Relaxed surfaces of Y2Si2Sc2SSr (P4/nmm)

Miller indices refer to the conventional cell with roughly a = 4.2 Å, c = 21.6 Å. A slab's termination, or an adsorbate's site, needn't be the most stable one. Unless it was free, the lattice is the bulk crystal's, which may come from another functional.

A (001) slab with S2Sr2 beyond the crystal's formula (4 S, 4 Sc, 4 Si, 4 Sr and 4 Y atoms, net moment 2.9 μB), relaxed in r2SCAN:
20
Lattice="4.2282 0 0 0 4.2282 0 0 0 40.0227" pbc="T T F"
S 3.171 3.171 7.709
Sr 1.057 1.057 7.75
S 1.057 1.057 10.717
Sr 3.171 3.171 10.741
Y 1.057 1.057 13.48
Si 3.171 3.171 14.144
Sc 3.171 1.057 16.166
Sc 1.057 3.171 16.166
Si 3.171 3.171 18.095
Y 1.057 1.057 18.906
Y 3.171 3.171 21.117
Si 1.057 1.057 21.927
Sc 3.171 1.057 23.857
Sc 1.057 3.171 23.857
Si 1.057 1.057 25.878
Y 3.171 3.171 26.542
Sr 1.057 1.057 29.282
S 3.171 3.171 29.306
S 1.057 1.057 32.314
Sr 3.171 3.171 32.273

A (001) slab with S2Sr4 beyond the crystal's formula (6 S, 8 Sc, 8 Si, 8 Sr and 8 Y atoms, net moment 6.3 μB), relaxed in r2SCAN:
38
Lattice="4.2282 0 0 0 8.4564 0 0 0 40.0227" pbc="T T F"
S 3.171 5.284 7.724
Sr 1.057 3.213 7.752
Sr 1.057 7.356 7.752
S 1.057 3.173 10.705
S 1.057 7.396 10.705
Sr 3.171 1.056 10.82
Sr 3.171 5.285 10.787
Y 1.057 3.176 13.485
Y 1.057 7.394 13.485
Si 3.171 1.057 14.139
Si 3.171 5.285 14.147
Sc 1.057 1.057 16.162
Sc 3.171 3.169 16.164
Sc 1.057 5.285 16.167
Sc 3.171 7.401 16.164
Si 3.171 1.057 18.095
Si 3.171 5.285 18.096
Y 1.057 3.171 18.907
Y 1.057 7.399 18.906
Y 3.171 1.057 21.116
Y 3.171 5.285 21.117
Si 1.057 3.171 21.928
Si 1.057 7.399 21.927
Sc 1.057 1.059 23.858
Sc 3.171 3.171 23.861
Sc 1.057 5.284 23.858
Sc 3.171 7.4 23.856
Si 1.057 3.171 25.884
Si 1.057 7.4 25.876
Y 3.171 1.053 26.538
Y 3.171 5.29 26.538
Sr 1.057 3.172 29.202
Sr 1.057 7.4 29.236
S 3.171 1.055 29.318
S 3.171 5.288 29.317
Sr 3.171 1.015 32.271
Sr 3.171 5.329 32.271
S 1.057 7.4 32.299

A (001) slab (2 S, 4 Sc, 4 Si, 2 Sr and 4 Y atoms, net moment 3 μB), relaxed in r2SCAN:
16
Lattice="4.2282 0 0 0 4.2282 0 0 0 33.9785" pbc="T T F"
S 1.057 1.057 7.694
Sr 3.171 3.171 7.824
Y 1.057 1.057 10.46
Si 3.171 3.171 11.123
Sc 3.171 1.057 13.15
Sc 1.057 3.171 13.15
Si 3.171 3.171 15.076
Y 1.057 1.057 15.885
Y 3.171 3.171 18.093
Si 1.057 1.057 18.902
Sc 3.171 1.057 20.828
Sc 1.057 3.171 20.828
Si 1.057 1.057 22.855
Y 3.171 3.171 23.519
Sr 1.057 1.057 26.154
S 3.171 3.171 26.285
